Relaxed surfaces of Mg11Zn4TiS16 (P1)

Miller indices refer to the conventional cell with roughly a = 9.4 Å, b = 9.4 Å, c = 10.2 Å, alpha = 115.2°, beta = 115.3°, gamma = 94.3°. A slab's termination, or an adsorbate's site, needn't be the most stable one. Unless it was free, the lattice is the bulk crystal's, which may come from another functional.

A (001) slab (22 Mg, 32 S, 2 Ti and 8 Zn atoms, net moment 4 μB), relaxed in r2SCAN with the first 32 atoms held:
64
Lattice="9.4138 0 0 -0.7032 9.3975 0 0 0 28.7563" pbc="T T F"
Mg 9.328 0.021 11.407
Mg 3.856 0.801 11.414
S 1.621 1.773 11.392
S 5.58 2.55 11.397
Mg 4.372 4.681 11.396
Zn 8.178 5.477 11.381
S 6.053 6.464 11.396
S 0.339 7.233 11.41
S 8.448 4.147 13.321
S 7.982 0.334 13.419
Zn 6.857 2.4 13.365
Mg 1.28 3.14 13.367
S 2.944 4.942 13.357
Mg 1.757 7.07 13.415
Ti 5.645 7.859 13.398
S 3.396 8.889 13.466
S 5.472 2.531 15.291
Mg 9.402 0.029 15.394
Zn 3.835 0.825 15.377
S 1.693 1.796 15.37
Mg 4.29 4.685 15.363
Mg 8.189 5.469 15.383
S 5.967 6.466 15.399
S 0.438 7.268 15.462
Mg 6.798 2.332 17.349
S 2.902 5.039 17.347
S 3.37 8.915 17.347
S 8 0.22 17.372
Mg 1.324 3.162 17.357
S 8.486 4.1 17.379
Zn 1.81 7.132 17.372
Mg 5.597 7.861 17.363
S 1.604 1.847 7.286
S 6.044 6.571 7.325
S 5.671 2.487 7.403
S 0.429 7.169 7.367
Mg -0.436 9.35 7.72
Mg 3.787 1.117 7.793
Mg 4.775 4.634 7.78
Zn 8.092 5.898 7.942
Mg 1.255 3.101 9.321
S 7.98 0.311 9.401
Zn 6.843 2.387 9.386
S 8.436 4.171 9.442
S 2.988 4.867 9.387
Mg 1.742 6.98 9.381
Mg 5.674 7.835 9.355
S 3.419 8.785 9.438
S 5.384 2.524 19.342
S 5.974 6.473 19.342
S 0.485 7.273 19.303
Mg 9.399 0.023 19.426
Zn 3.788 0.757 19.366
S 1.686 1.83 19.374
Mg 4.255 4.71 19.383
Mg 8.226 5.457 19.418
Zn 2.224 7.041 20.776
Mg 7.085 2.287 21.039
Mg 5.568 8.174 20.982
Ti 1.092 3.546 21.053
S 3.336 8.917 21.301
S 2.963 5.017 21.418
S 8.087 0.201 21.453
S 8.304 4.256 21.539

A (001) slab (22 Mg, 32 S, 2 Ti and 8 Zn atoms, net moment 4 μB), relaxed in r2SCAN with the first 32 atoms held:
64
Lattice="9.4138 0 0 -0.7032 9.3975 0 0 0 28.674" pbc="T T F"
S 7.966 0.326 11.376
Zn 6.874 2.419 11.402
Mg 1.247 3.147 11.392
S 8.433 4.201 11.376
S 2.947 4.904 11.401
Mg 1.745 7.016 11.378
Mg 5.685 7.846 11.386
S 3.433 8.784 11.408
Mg 9.328 0.021 13.377
Mg 3.856 0.801 13.383
S 1.621 1.773 13.362
S 5.58 2.55 13.366
Mg 4.372 4.681 13.366
Zn 8.178 5.477 13.35
S 6.053 6.464 13.365
S 0.339 7.233 13.38
Zn 6.857 2.4 15.335
Mg 1.28 3.14 15.336
S 8.448 4.147 15.291
S 2.944 4.942 15.327
S 7.982 0.334 15.388
Mg 1.757 7.07 15.385
Ti 5.645 7.859 15.368
S 3.396 8.889 15.435
Zn 3.835 0.825 17.346
S 1.693 1.796 17.34
S 5.472 2.531 17.26
Mg 4.29 4.685 17.333
Mg 9.402 0.029 17.364
Mg 8.189 5.469 17.353
S 5.967 6.466 17.369
S 0.438 7.268 17.432
S 8.054 0.21 7.256
S 8.27 4.333 7.313
S 3.02 4.968 7.358
S 3.358 8.825 7.36
Mg 5.591 8.105 7.703
Mg 7.126 2.3 7.778
Ti 1.061 3.652 7.811
Zn 2.211 6.991 7.928
S 0.402 7.222 9.346
Mg 8.624 9.391 9.292
Mg 3.785 0.735 9.374
S 1.582 1.818 9.373
Mg 4.341 4.703 9.39
Zn 8.22 5.456 9.359
S 6.067 6.464 9.407
S 5.475 2.534 9.507
Mg 6.805 2.291 19.344
S 8.478 4.092 19.338
S 2.925 5.026 19.332
S 3.368 8.893 19.287
S 8.037 0.18 19.38
Mg 1.321 3.153 19.39
Zn 1.775 7.103 19.39
Mg 5.598 7.815 19.434
Zn 3.728 1.213 20.794
Mg 4.619 4.677 21.022
Mg 8.146 5.842 20.962
Mg -0.284 9.338 20.978
S 5.477 2.491 21.346
S 1.685 1.884 21.417
S 0.622 7.198 21.385
S 5.957 6.565 21.469

A (1-10) slab (22 Mg, 32 S, 2 Ti and 8 Zn atoms, net moment 4 μB), relaxed in r2SCAN with the first 32 atoms held:
64
Lattice="10.1986 0 0 -2.1579 9.9767 0 0 0 26.3173" pbc="T T F"
S 2.945 6.818 10.745
S -0.168 9.349 10.732
S 9.108 1.909 10.822
Mg 0.456 3.813 10.826
S 6.068 4.392 10.843
Mg 7.595 6.301 10.79
Ti 4.488 8.765 10.819
Mg 3.534 1.273 10.85
Mg 0.948 7.548 11.941
Mg 0.014 0.085 11.987
Mg 7.091 2.534 12.042
S 2.457 3.105 12.046
Mg 4.016 5.001 11.997
S -0.599 5.653 12.001
S 6.548 8.135 12.006
S 5.553 0.627 12.063
Zn 5.086 0.078 14.293
S 0.442 0.738 14.317
Zn 1.992 2.525 14.277
Mg 9.107 5.014 14.302
S 4.568 5.584 14.31
Mg 6.043 7.541 14.313
S 1.471 8.199 14.254
S 7.554 3.114 14.377
S 4.025 1.911 15.344
Zn 8.609 1.289 15.419
Zn 5.53 3.737 15.412
S 1.004 4.347 15.374
Mg 2.501 6.285 15.408
Mg -0.589 8.836 15.429
S 4.934 9.454 15.399
S 8.099 6.914 15.466
S 0.496 0.499 7.285
S 7.613 3.143 7.291
S 1.282 7.972 7.339
S 4.39 5.632 7.357
Mg 1.842 2.33 7.767
Mg 2.754 9.722 7.771
Zn 8.907 4.814 7.916
Zn 5.827 7.219 7.905
Mg 8.721 1.298 8.424
Zn 2.452 6.326 8.444
S 8.047 6.887 8.439
Zn -0.591 8.785 8.42
S 5.029 9.306 8.436
S 4.081 1.882 8.518
Mg 5.613 3.842 8.463
S 0.913 4.444 8.486
S 9.161 1.916 17.621
S 6.019 4.384 17.622
Mg 3.587 1.348 17.79
Ti 0.531 3.862 17.783
Mg 7.576 6.315 17.827
S 2.914 6.876 17.752
Mg 4.472 8.83 17.802
S -0.127 9.391 17.763
Mg 6.946 2.324 18.397
Mg 3.844 4.806 18.5
Mg 0.697 7.294 18.548
Mg 7.826 9.816 18.457
S 5.521 0.605 19.002
S 6.412 8.061 18.999
S 2.438 3.05 19.069
S -0.715 5.527 19.083

A (3-32) slab (66 Mg, 96 S, 6 Ti and 24 Zn atoms, net moment 12 μB), relaxed in r2SCAN with the first 64 atoms held:
192
Lattice="12.8136 0 0 -6.3713 27.5553 0 0 0 24.8174" pbc="T T F"
S 2.401 0.008 11.337
S -0.745 9.198 11.329
Zn 3.162 2.245 11.418
S 5.522 2.29 11.399
Mg 9.609 2.269 11.442
Mg -0.061 6.851 11.42
Mg 6.413 6.873 11.444
Mg 9.619 9.147 11.436
Mg 3.156 9.183 11.387
S 5.6 9.164 11.437
Zn 0.022 13.738 11.397
S 2.385 13.71 11.356
Mg 6.379 13.787 11.412
S 8.828 13.848 11.407
S -0.824 15.958 11.409
Zn -3.187 16.053 11.417
S 2.417 20.62 11.432
Mg -0.029 20.663 11.388
Mg 3.187 22.92 11.405
S 5.64 22.914 11.397
Ti -3.198 22.95 11.415
S -0.714 23.006 11.361
Mg -0.053 27.523 11.412
Zn -6.338 27.551 11.409
S 12.063 2.217 11.499
S 8.868 6.827 11.475
S 2.385 6.872 11.454
Mg 3.178 16.041 11.452
S 5.628 16.11 11.488
S -3.944 20.592 11.487
Mg 6.419 20.603 11.469
S 2.391 27.53 11.459
S 2.371 3.369 13.346
S 8.829 17.222 13.327
S 5.683 26.412 13.319
Zn 0.008 3.396 13.386
Mg 6.365 3.445 13.402
S 8.813 3.506 13.397
S -0.838 5.616 13.398
Mg 3.164 5.699 13.441
Zn 9.612 5.711 13.407
Mg -0.043 10.322 13.378
S 2.402 10.278 13.422
Mg 3.173 12.578 13.395
S 5.626 12.572 13.387
Ti 9.601 12.609 13.405
S -0.729 12.664 13.351
Mg -0.068 17.181 13.402
S 2.376 17.189 13.448
Zn 6.462 17.21 13.398
Zn -3.224 19.459 13.407
S -0.864 19.504 13.389
Mg 3.223 19.483 13.432
S -4.001 24.086 13.444
Mg 0.028 24.086 13.434
Mg 6.367 24.064 13.409
Mg -3.23 26.397 13.377
S -0.785 26.378 13.427
Mg 3.233 26.361 13.426
S 5.614 5.769 13.478
Mg 6.405 10.261 13.459
S 8.855 10.25 13.477
S 5.677 19.43 13.488
S 2.483 24.04 13.464
S 5.66 2.315 7.297
S 12.102 2.349 7.332
S 8.866 13.609 7.315
S -0.74 16.086 7.298
S 5.789 16.196 7.261
S 2.494 27.4 7.301
S 2.509 6.92 7.36
S 8.78 6.873 7.38
S 5.618 9.202 7.388
S -0.744 9.41 7.389
S 2.512 13.619 7.393
S -3.986 20.626 7.359
S 2.423 20.699 7.389
S -0.654 23.054 7.412
S 5.523 23.086 7.369
S -3.883 27.327 7.366
Mg 6.573 0.182 7.721
Mg 9.806 1.964 7.715
Mg 6.582 14.006 7.738
Mg 0.215 0.236 7.808
Mg 3.412 1.896 7.828
Mg 0.227 7.301 7.815
Mg 9.786 8.973 7.803
Mg 0.206 13.988 7.792
Mg -3.021 15.734 7.752
Ti 3.517 15.76 7.759
Mg 6.54 20.986 7.773
Mg -2.965 22.707 7.788
Zn 6.643 7.274 7.929
Zn 3.462 8.87 7.928
Zn 0.282 21.085 7.938
Zn 3.398 22.651 7.928
Mg 6.35 3.418 9.323
Mg -0.08 17.187 9.335
S -0.762 19.564 9.335
Mg -0.047 3.39 9.408
S 8.826 3.381 9.408
S -0.781 5.744 9.367
Ti 3.165 5.717 9.396
Mg 9.555 5.717 9.367
S 5.662 5.779 9.383
Zn 0.015 10.34 9.363
Mg 6.322 10.33 9.407
S 2.409 10.36 9.366
Zn 3.16 12.633 9.372
S 5.533 12.643 9.424
Mg 9.606 12.63 9.393
S 2.385 17.161 9.431
Mg 6.405 17.198 9.41
Mg -3.235 19.513 9.365
Mg 3.14 19.496 9.368
S 5.608 19.506 9.432
Zn -0.006 24.091 9.369
S 2.374 24.079 9.418
Mg 6.361 24.144 9.384
S -3.988 24.173 9.411
S -0.817 26.319 9.414
Zn -3.205 26.396 9.366
Mg 3.157 26.404 9.388
S 2.419 3.347 9.481
S 8.772 10.34 9.492
S -0.74 12.574 9.509
S -3.94 17.16 9.48
S 5.618 26.465 9.524
S 12.061 2.335 15.343
S 8.814 6.874 15.304
S 5.667 16.086 15.322
S -4.051 20.568 15.313
S 5.619 2.273 15.418
Mg -0.121 6.849 15.447
S 2.343 6.831 15.429
Zn 6.432 6.846 15.443
S 5.64 9.074 15.437
Zn 9.545 9.122 15.44
S -0.885 9.18 15.383
Mg 6.343 13.727 15.436
S 8.796 13.742 15.445
Mg -3.272 16.076 15.448
S -0.802 16.063 15.442
Zn 6.377 20.61 15.412
S 2.44 20.701 15.392
S 5.572 22.836 15.372
Zn 3.195 22.924 15.432
S -0.793 22.983 15.446
Mg 6.372 27.529 15.419
Mg 3.136 2.254 15.455
Ti 9.561 2.283 15.453
Mg 3.179 9.124 15.464
Mg -0.017 13.74 15.486
S 2.473 13.704 15.467
Mg 3.204 16.083 15.495
Mg -0.03 20.656 15.46
Mg -3.266 22.891 15.483
S -3.97 27.472 15.451
Mg -0.012 27.488 15.495
S 2.456 27.467 15.459
Zn 6.634 10.548 16.887
Zn 3.463 12.172 16.893
Zn 0.294 24.416 16.895
Zn 3.447 25.959 16.877
Mg 9.759 12.23 17.049
Mg 6.599 17.596 16.952
Mg 6.606 3.732 17.062
Mg 0.205 3.758 17.053
Mg 3.443 5.47 17.076
Mg 9.762 5.497 17.072
Mg 0.19 10.58 17.05
Mg 0.153 17.474 17.143
Mg -3.023 19.237 17.054
Ti 3.399 19.167 17.062
Mg 6.542 24.26 17.073
Mg -2.972 25.964 17.067
S 5.742 5.896 17.436
S 8.773 10.094 17.397
S 5.633 12.497 17.406
S 2.459 23.993 17.351
S 5.573 26.392 17.411
S 2.489 3.356 17.505
S 8.878 3.354 17.544
S -0.773 5.852 17.535
S 2.485 10.249 17.482
S -0.792 12.663 17.505
S 8.839 17.133 17.498
S -0.744 19.615 17.513
S 5.696 19.734 17.454
S -3.998 23.895 17.544
S -0.678 26.334 17.513
S 2.453 17.065 17.597

A (-332) slab (66 Mg, 96 S, 6 Ti and 24 Zn atoms, net moment 12 μB), relaxed in r2SCAN with the first 64 atoms held:
192
Lattice="12.8136 0 0 -6.4006 27.5139 0 0 0 24.8383" pbc="T T F"
S 8.813 6.89 11.335
S 5.654 11.379 11.346
S 5.671 25.178 11.336
Mg 0 0 11.429
S 8.784 0.009 11.434
Zn 3.162 4.545 11.446
S 5.522 4.551 11.398
Mg 9.609 4.578 11.437
Zn 0.008 6.826 11.425
S 2.371 6.777 11.429
Mg 6.365 6.863 11.391
Mg 3.205 11.447 11.443
Mg 9.555 11.422 11.388
S -0.814 11.456 11.429
Mg 6.356 13.715 11.389
S 8.802 13.731 11.449
Zn -3.202 18.317 11.419
Mg 3.164 18.34 11.447
S 5.613 18.407 11.405
S -4 20.555 11.354
Mg -0.082 20.599 11.427
S 2.362 20.644 11.443
Zn 6.447 20.611 11.4
Mg -3.241 25.174 11.433
S -0.789 25.164 11.434
Ti 3.186 25.198 11.411
Mg -0.062 27.482 11.435
S 2.455 0.004 11.483
S -0.751 4.601 11.511
Mg -0.009 13.755 11.482
S 2.441 13.766 11.5
S -0.838 18.262 11.497
S 2.401 3.363 13.347
S -0.743 7.987 13.329
S -4 17.212 13.328
S 5.654 21.702 13.339
Zn 3.198 1.126 13.412
Mg 9.564 1.149 13.44
S 12.013 1.216 13.397
Zn 0.034 3.42 13.393
Mg 6.318 3.408 13.419
S 8.762 3.452 13.436
Mg 3.159 7.983 13.425
S 5.611 7.973 13.426
Ti 9.587 8.007 13.404
Mg -0.001 10.323 13.421
Mg 6.339 10.291 13.428
S 8.784 10.332 13.426
Mg -3.205 14.901 13.429
Zn 3.161 14.868 13.438
S 5.521 14.874 13.39
Zn 0.007 17.148 13.418
S 2.371 17.1 13.422
Mg 6.364 17.186 13.383
Mg -3.259 21.745 13.38
S -0.814 21.778 13.422
Mg 3.204 21.769 13.436
Mg 6.356 24.037 13.382
S -4.012 24.054 13.441
S 5.562 1.071 13.49
S 2.454 10.326 13.476
S -0.751 14.924 13.503
Mg -0.009 24.078 13.475
S 2.441 24.088 13.493
S 2.366 7.083 7.247
S -0.735 4.456 7.344
S 5.676 4.532 7.281
S 2.428 13.753 7.3
S -0.758 18.229 7.316
S 5.713 18.285 7.312
S 2.469 20.749 7.301
S -0.732 25.138 7.328
S 2.386 0.029 7.354
S 8.928 7.032 7.361
S -0.882 11.277 7.36
S 5.761 11.325 7.418
S 8.847 13.664 7.433
S -3.921 20.817 7.368
S 5.572 24.998 7.45
S 2.429 27.414 7.392
Ti 3.378 4.991 7.715
Mg 0.093 6.618 7.732
Mg 0.142 13.378 7.747
Mg 3.417 18.633 7.706
Mg 0.185 20.351 7.725
Mg 9.808 4.881 7.787
Mg 6.628 6.653 7.773
Mg 3.452 11.687 7.803
Mg -3.008 18.685 7.826
Mg 6.612 20.407 7.812
Mg -3.029 25.451 7.771
Mg -6.276 27.137 7.813
Zn 9.808 11.693 7.934
Zn 3.428 25.468 7.928
Zn 0.265 27.053 7.912
Zn 6.698 13.291 7.958
S 5.632 1.042 9.347
Mg 6.312 3.405 9.339
S 5.639 14.82 9.327
Mg 3.149 1.12 9.366
Mg 9.539 1.117 9.368
S 12 1.135 9.431
S 8.782 3.445 9.422
Mg -0.003 3.453 9.417
Mg 3.154 7.959 9.376
Zn 9.579 7.972 9.366
S 5.611 8.083 9.414
S 8.805 10.22 9.398
Mg -0.092 10.253 9.406
Zn 6.428 10.29 9.371
S -0.77 14.847 9.432
Mg -3.237 14.871 9.411
Ti 3.131 14.874 9.373
Mg -0.067 17.189 9.38
S 2.402 17.242 9.399
Mg 6.368 17.188 9.356
Zn -3.281 21.732 9.383
S -0.896 21.715 9.413
Mg 3.184 21.747 9.377
S -4.037 23.984 9.432
Mg -0.078 24.024 9.362
S 2.38 24.05 9.389
Zn 6.394 24.023 9.392
S 2.473 3.493 9.47
S -0.853 7.924 9.527
S 2.371 10.296 9.455
S -3.972 17.218 9.484
S 5.648 21.789 9.535
S 2.397 0.077 15.328
S -0.756 4.502 15.344
S 2.395 13.697 15.329
S -0.778 18.276 15.336
Mg 12.743 0.009 15.434
S 5.592 4.553 15.448
Mg -0.062 6.862 15.425
S -0.814 11.55 15.367
Zn 0.01 13.762 15.437
S 8.748 13.797 15.424
Ti -3.283 18.331 15.444
S 5.642 18.278 15.443
Zn 3.142 25.204 15.446
S 5.513 25.219 15.355
S 2.339 27.428 15.404
Mg 3.13 4.505 15.46
Mg 9.585 4.537 15.505
S 2.404 6.872 15.463
Mg 6.37 6.873 15.514
S 8.839 6.882 15.483
Zn 3.145 11.447 15.466
S 5.54 11.389 15.459
Mg 9.544 11.495 15.452
Mg 6.285 13.73 15.477
Mg 3.167 18.285 15.497
Mg -0.045 20.626 15.468
S 2.428 20.637 15.45
Mg 6.333 20.629 15.465
S -4.016 20.7 15.474
S -0.793 25.229 15.477
Mg -3.272 25.256 15.487
Zn -0.043 27.467 15.457
Zn 9.808 8.393 16.924
Zn 6.628 9.951 16.917
Zn 3.401 22.151 16.885
Zn 0.262 23.746 16.896
Mg 6.597 3.051 17.035
Mg 3.412 8.42 17.025
Mg 0.149 10.127 17.044
Mg 0.211 16.824 16.99
Mg 9.745 1.295 17.123
Ti 3.409 1.485 17.07
Mg 0.112 3.099 17.107
Mg -2.971 15.124 17.102
Mg 3.355 15.088 17.083
Mg 6.604 16.851 17.144
Mg -2.996 22.194 17.083
Mg 6.509 23.848 17.078
S -0.853 8.012 17.415
S 8.786 10.329 17.437
S -0.674 14.679 17.448
S 2.43 24.128 17.368
S 5.695 0.9 17.477
S 12.041 0.961 17.533
S 8.867 3.443 17.532
S 5.681 8.021 17.524
S 2.434 10.528 17.457
S 2.458 17.22 17.53
S 5.519 21.734 17.463
S -0.698 21.809 17.479
S -4.035 24.255 17.542
S 2.393 3.557 17.583
S 5.634 14.744 17.555
S -3.91 17.245 17.563

A (1-12) slab (33 Mg, 48 S, 3 Ti and 12 Zn atoms, net moment 6 μB), relaxed in r2SCAN with the first 32 atoms held:
96
Lattice="12.8136 0 0 -6.3852 15.9405 0 0 0 22.8908" pbc="T T F"
S 8.814 2.042 10.81
Mg -0.043 5.992 10.849
Zn 0.022 9.941 10.838
S 2.385 9.937 10.789
Mg -0.082 1.969 10.855
S 2.362 1.952 10.899
Zn 6.447 1.996 10.866
S 2.402 5.932 10.865
Mg 6.405 5.899 10.889
S 8.855 5.88 10.899
S -3.986 10.031 10.902
Mg 6.379 9.975 10.876
S -3.931 13.868 10.894
Mg -0.047 13.916 10.859
S 2.399 13.917 10.9
Mg 6.428 13.923 10.891
Mg 9.555 0.013 11.995
S 5.654 0.054 11.952
Mg 3.209 3.948 12.03
Zn 9.576 3.94 11.997
S -0.878 3.988 12.003
Mg 3.173 7.938 11.99
S 5.626 7.937 11.98
S -0.729 8.035 11.995
Ti 9.601 7.96 12.014
Zn -3.187 11.937 12.011
S -0.824 11.859 11.957
Mg 3.178 11.909 12.035
Mg -3.181 15.897 12.02
S 5.615 15.911 12.029
S 5.663 3.875 12.053
S 5.628 11.951 12.102
S 8.964 0.059 7.348
S 9.022 3.893 7.344
S 2.504 3.967 7.277
S -3.878 11.91 7.273
S 2.609 11.873 7.32
S 8.887 7.935 7.355
S 2.497 8.03 7.394
S -3.937 15.926 7.369
Mg 0.23 3.953 7.732
Mg 6.628 7.966 7.838
Mg 0.337 11.845 7.83
Mg 6.664 11.97 7.751
Mg 6.709 0.01 7.894
Mg 6.754 3.921 7.86
Zn 0.34 0.014 7.993
Zn 0.386 7.972 8.016
S 11.994 1.925 8.516
Mg 3.115 2.001 8.525
Zn 9.573 1.969 8.485
Mg 3.135 5.947 8.483
Mg 9.593 5.945 8.493
S -0.732 6.031 8.494
Mg -3.252 9.938 8.499
Zn 3.146 9.96 8.494
Mg -3.244 13.888 8.479
S -0.735 13.889 8.497
Ti 3.184 13.938 8.53
S 5.68 14.015 8.541
S 5.625 5.918 8.553
S -0.754 9.858 8.616
S 5.557 9.985 8.557
S 5.607 1.984 8.659
S 8.748 3.903 14.229
S -4.01 11.99 14.232
Zn 6.304 3.929 14.344
S 2.427 4.114 14.345
Mg 6.292 0.039 14.358
Mg -0.052 4.029 14.379
S 2.468 7.916 14.364
Mg -0.062 7.951 14.436
Mg 6.36 7.968 14.354
S 8.813 7.965 14.369
Mg -0.089 11.892 14.361
S 2.388 11.896 14.351
Zn 6.364 11.953 14.392
S -3.914 15.809 14.354
Mg 6.419 15.829 14.396
S 2.42 15.93 14.353
Zn 3.59 5.992 14.881
Zn -2.863 13.852 14.859
Mg 9.962 1.981 15.01
Mg 9.804 5.902 15.032
Mg 3.497 13.899 15.032
Mg 3.531 9.941 15.114
Mg -2.972 9.998 15.104
Ti 3.224 2.008 15.302
S 5.715 5.891 15.443
S -0.571 1.958 15.524
S 5.589 2.06 15.483
S 5.816 10.009 15.53
S -0.756 13.932 15.471
S -0.766 5.961 15.587
S -0.71 9.949 15.613
S 5.753 13.833 15.569

A (-112) slab (33 Mg, 48 S, 3 Ti and 12 Zn atoms, net moment 6 μB), relaxed in r2SCAN with the first 32 atoms held:
96
Lattice="12.8136 0 0 6.3991 15.9167 0 0 0 22.923" pbc="T T F"
S 8.813 5.916 10.794
Mg 6.357 1.918 10.868
S 2.441 2.018 10.939
S 8.802 1.962 10.911
Mg 12.805 2 10.928
S 2.371 5.866 10.932
Mg 6.365 5.921 10.856
Zn 12.821 5.906 10.904
Mg 6.339 9.908 10.903
S 8.784 9.943 10.881
Mg 12.813 9.932 10.881
S 15.268 9.963 10.926
S 15.214 13.805 10.857
Mg 6.317 13.88 10.897
S 8.761 13.926 10.89
Zn 12.847 13.876 10.869
S 5.522 3.924 12.019
Mg 9.609 3.967 12.04
Ti 9.587 7.919 12.025
S 12.071 7.865 11.97
Mg 9.564 11.935 12.046
Zn 16.012 11.9 12.034
S 12.013 11.971 11.976
S 12.054 15.791 12
Mg 15.955 15.849 12.015
S 18.399 15.899 12.034
Zn 3.162 3.942 12.064
S 12.063 4.024 12.092
S 5.611 7.901 12.062
Mg 15.973 7.909 12.056
S 5.562 11.892 12.129
Mg 9.604 15.899 12.051
S 2.515 3.968 7.285
S 9.008 3.977 7.343
S 8.915 11.901 7.303
S 8.905 15.862 7.281
S 8.91 7.825 7.416
S 15.266 7.936 7.362
S 15.401 11.959 7.358
S 15.309 15.799 7.47
Mg 6.72 3.949 7.777
Mg 13.069 3.977 7.838
Mg 6.645 11.86 7.781
Mg 6.654 15.829 7.836
Mg 13.021 7.914 7.901
Mg 13.131 11.99 7.855
Zn 6.789 7.87 8.006
Zn 13.187 15.877 8.052
S 5.665 1.902 8.497
Ti 3.143 1.955 8.525
Mg 9.578 1.958 8.548
Mg 3.139 5.949 8.512
Zn 9.546 5.883 8.523
S 5.631 5.967 8.516
S 5.664 9.798 8.539
Mg 9.54 9.914 8.499
Mg 15.981 9.914 8.514
Mg 9.558 13.894 8.505
S 12.059 1.945 8.59
S 12.022 9.978 8.557
Zn 15.935 13.847 8.554
S 18.351 13.839 8.575
S 12.055 13.98 8.648
S 11.962 5.92 8.697
S 15.189 11.957 14.238
S 2.368 3.879 14.285
S 2.45 0.027 14.379
Mg 12.794 0.015 14.385
Zn 12.749 3.935 14.398
Mg 6.29 3.981 14.407
S 8.777 3.991 14.354
Mg 12.742 7.878 14.375
S 15.218 7.938 14.388
S 8.835 7.976 14.413
S 8.758 11.847 14.369
Zn 6.339 11.868 14.411
Mg 12.7 11.945 14.38
Mg 12.692 15.839 14.435
S 15.196 15.868 14.368
Mg 6.338 7.963 14.468
Zn 3.509 1.993 14.892
Zn 9.893 9.937 14.927
Mg 16.274 9.983 15.035
Mg 9.861 1.984 15.062
Mg 3.411 5.887 15.116
Ti 16.43 13.885 15.096
Mg 9.904 5.949 15.154
Mg 9.777 13.876 15.201
S 5.606 1.964 15.541
S 12.132 2.026 15.535
S 12.018 9.903 15.486
S 12.194 5.851 15.562
S 5.673 5.957 15.627
S 5.71 10.012 15.595
S 5.898 13.85 15.593
S 12.051 13.871 15.65

A (1-11) slab (22 Mg, 32 S, 2 Ti and 8 Zn atoms, net moment 4 μB), relaxed in r2SCAN with the first 24 atoms held:
64
Lattice="10.5314 0 0 -0.0174 12.8136 0 0 0 24.3319" pbc="T T F"
S 7.501 0.888 10.44
Zn 7.45 3.248 10.45
S 7.401 7.161 10.524
Mg 7.46 9.615 10.478
Mg 1.462 0.003 11.35
Mg 1.436 6.477 11.322
S 1.455 4.032 11.36
S 1.397 10.361 11.371
Mg 3.737 3.263 11.731
S 3.758 7.165 11.676
S 3.712 0.819 11.776
Mg 3.684 9.614 11.772
Mg 8.258 0.046 12.625
S 8.188 4.04 12.556
Zn 8.204 6.403 12.6
S 8.305 10.411 12.632
S 10.381 7.252 13.032
S 10.524 0.801 13.138
Mg 10.459 3.25 13.089
Zn 10.469 9.616 13.058
S 4.428 4.018 13.935
Mg 4.475 6.463 13.9
Mg 4.409 0.015 13.969
S 4.381 10.379 13.984
S 2.23 3.871 7.356
S 2.176 10.412 7.385
S 4.49 0.781 7.808
S 4.683 7.145 7.848
Mg 2.55 6.138 7.878
Zn 2.494 12.542 7.976
Mg 4.164 9.424 8.19
Zn 4.038 2.931 8.281
S 8.84 10.316 8.621
S 8.815 3.861 8.671
Mg 9.079 12.605 9.016
S 0.767 0.754 9.103
Ti 0.62 3.26 9.129
Mg 9.032 6.149 9.096
S 0.695 7.166 9.073
Mg 0.58 9.679 9.08
Mg 5.236 0.09 9.999
S 5.246 4.005 9.961
Zn 5.236 6.398 9.96
S 5.208 10.456 10.086
S 6.793 7.165 14.304
S 6.718 0.775 14.369
Mg 6.706 3.252 14.4
Ti 6.716 9.66 14.413
Zn 2.706 9.341 15.118
S 0.697 10.43 15.152
Zn 0.812 0.052 15.29
Mg 2.786 2.947 15.298
S 0.663 4.05 15.284
Mg 0.746 6.535 15.293
S 3.016 7.229 15.675
S 2.965 0.678 15.781
Mg 7.865 6.185 16.24
Mg 7.849 12.595 16.242
Mg 9.518 2.932 16.611
S 7.373 3.905 16.625
Mg 9.544 9.416 16.596
S 7.366 10.331 16.67
S 9.91 0.649 17.029
S 9.823 7.149 17.117

A (-111) slab (22 Mg, 32 S, 2 Ti and 8 Zn atoms, net moment 4 μB), relaxed in r2SCAN with the first 24 atoms held:
64
Lattice="10.5133 0 0 0.0005 12.8136 0 0 0 24.3719" pbc="T T F"
Zn 7.47 3.201 10.481
S 7.556 7.2 10.45
Mg 7.498 9.649 10.504
S 7.431 0.838 10.568
Mg 2.945 6.457 11.324
Mg 3.003 0.009 11.408
S 2.973 4.011 11.379
S 3.017 10.372 11.424
S 0.644 7.159 11.724
S 0.735 0.813 11.792
Mg 0.694 3.258 11.757
Mg 0.729 9.609 11.807
S 6.747 4 12.565
Mg 6.732 6.449 12.624
S 6.654 10.442 12.678
Zn 6.702 12.806 12.665
Mg 4.497 3.204 13.103
S 4.463 7.292 13.069
Zn 4.466 9.652 13.118
S 4.533 0.751 13.171
Mg 0 0 13.962
S 0.01 4.029 13.966
Mg 10.483 6.475 13.975
S 0.014 10.359 14.015
S 2.249 10.342 7.307
S 2.186 3.933 7.478
S 10.317 0.871 7.827
Mg 1.914 12.611 7.817
S 10.392 7.026 7.884
Zn 1.906 6.077 8.048
Mg 0.322 9.329 8.195
Zn 0.339 2.987 8.33
S 6.121 10.322 8.626
S 6.108 3.84 8.712
Mg 5.886 6.141 9.081
S 3.684 7.163 9.076
Ti 3.803 9.695 9.123
Mg 5.888 12.601 9.08
S 3.693 0.747 9.16
Mg 3.817 3.237 9.16
Mg 9.697 0.09 10.027
S 9.659 3.998 10.032
Zn 9.72 6.375 9.992
S 9.771 10.443 10.058
S 8.183 0.746 14.319
Ti 8.222 3.248 14.422
S 8.183 7.175 14.43
Mg 8.214 9.643 14.487
Zn 1.69 9.338 15.171
S 3.698 10.432 15.208
Zn 3.625 0.051 15.313
Mg 1.646 2.951 15.322
S 3.775 4.041 15.298
Mg 3.657 6.529 15.337
S 1.462 0.674 15.759
S 1.398 7.236 15.769
Mg 7.04 12.573 16.201
Mg 7.108 6.189 16.357
Mg 5.395 9.407 16.634
Mg 5.426 2.933 16.667
S 7.584 3.893 16.708
S 7.555 10.336 16.687
S 5.034 0.649 17.064
S 5.114 7.139 17.163
